Relaxed structures: Fm-3m PtIn2(111) on Fm-3m Rb2O(111)

1 cell of PtIn2(111) on 1 of Rb2O(111), with [1-10] along [10-1]; the film is strained by +5.0% and +5.0% in the plane and −4.6% along its normal. The learned potential PET-MAD placed the film on the substrate, for up to three pairs of terminations. DFT then relaxed up to 6 Å on each side of the interface, with the rest of the substrate held and the rest of the film rigid, and the same atoms of each slab alone.

The interface (8 In, 5 O, 4 Pt and 10 Rb atoms), relaxed in r2SCAN+rVV10:
27
Lattice="4.7417 0 0 -2.3708 4.1064 0 0 0 44.8" pbc="T T F"
Rb 2.376 1.365 6.958
O -0.007 2.737 8.128
Rb -2.368 4.105 9.075
Rb 0 2.737 11.041
O 0 0 12.022
Rb 2.371 1.369 12.99
Rb 0 0 14.926
O 2.371 1.369 15.894
Rb 0 2.738 16.861
Rb 2.371 1.369 18.797
O 0 2.738 19.765
Rb 4.737 0.003 20.698
Rb -0.013 2.747 22.695
O 4.724 0.012 23.634
Rb 2.357 1.379 24.145
In 4.723 0.013 25.96
Pt -0.005 2.743 26.672
In 2.373 1.37 27.496
In 0.04 2.716 29.424
Pt 2.4 1.353 30.182
In -2.314 4.075 30.975
In 2.428 1.337 32.916
Pt -2.313 4.075 33.703
In 0.061 2.709 34.452
In -2.305 4.078 36.443
Pt 0.067 2.708 37.154
In 2.438 1.34 37.807

The strained slab of Fm-3m PtIn2(111) alone (8 In and 4 Pt atoms), relaxed in r2SCAN+rVV10:
12
Lattice="4.7417 0 0 -2.3708 4.1064 0 0 0 25.6" pbc="T T F"
In 2.372 4.1 6.995
Pt 0.016 2.723 7.615
In 2.383 1.357 8.303
In 0 2.736 10.313
Pt 2.355 1.377 11.033
In -2.364 4.102 11.825
In 2.377 1.364 13.765
Pt -2.364 4.102 14.552
In 0.01 2.736 15.301
In -2.356 4.105 17.292
Pt 0.017 2.735 18.003
In 2.387 1.368 18.656
